Relaxed surfaces of OK5 (Pmmn)

Miller indices refer to the conventional cell with roughly a = 5.3 Å, b = 14.1 Å, c = 8.5 Å. A slab's termination, or an adsorbate's site, needn't be the most stable one. Unless it was free, the lattice is the bulk crystal's, which may come from another functional.

A (001) slab (20 K and 4 O atoms), relaxed in r2SCAN:
24
Lattice="5.3353 0 0 0 14.7127 0 0 0 29.2818" pbc="T T F"
K 4.001 1.807 7.932
K 4.001 5.549 7.932
K 1.334 9.188 9.647
K 1.334 12.881 9.647
O 4.001 3.678 9.722
K 1.334 3.678 9.827
O 1.334 11.035 11.5
K 4.001 1.826 11.59
K 4.001 5.53 11.59
K 4.001 11.035 11.582
K 1.334 9.139 13.334
K 1.334 12.93 13.334
K 4.001 1.783 15.947
K 4.001 5.573 15.947
K 1.334 3.678 17.7
K 1.334 9.182 17.692
K 1.334 12.887 17.692
O 4.001 3.678 17.782
K 4.001 11.035 19.454
K 4.001 1.831 19.635
K 4.001 5.525 19.635
O 1.334 11.035 19.56
K 1.334 9.163 21.35
K 1.334 12.906 21.35

A (012) slab (30 K and 6 O atoms), relaxed in r2SCAN:
36
Lattice="5.3353 0 0 0 30.512 0 0 0 27.9117" pbc="T T F"
K 4.001 5.071 7.634
K 4.001 1.314 8.233
K 1.334 12.956 8.542
K 1.334 9.191 8.624
O 4.001 3.466 9.668
K 1.334 3.51 9.779
O 1.334 11.164 10.384
K 4.001 11.072 10.47
K 4.001 5.599 11.24
K 1.334 28.485 11.25
K 4.001 1.91 11.784
K 4.001 20.799 12.014
K 1.334 13.084 12.159
K 1.334 9.349 12.33
K 1.334 24.899 12.444
K 4.001 17.183 13.107
O 1.334 27.279 13.605
K 4.001 27.3 13.582
K 1.334 19.535 14.329
O 4.001 19.556 14.307
K 1.334 29.652 14.804
K 4.001 21.937 15.467
K 4.001 6.975 15.582
K 4.001 3.24 15.753
K 1.334 26.036 15.898
K 1.334 14.414 16.128
K 1.334 10.724 16.671
K 4.001 18.35 16.662
K 1.334 5.251 17.441
O 4.001 5.16 17.528
K 4.001 12.813 18.132
O 1.334 12.858 18.244
K 4.001 7.132 19.288
K 4.001 3.367 19.37
K 1.334 15.01 19.679
K 1.334 11.252 20.277
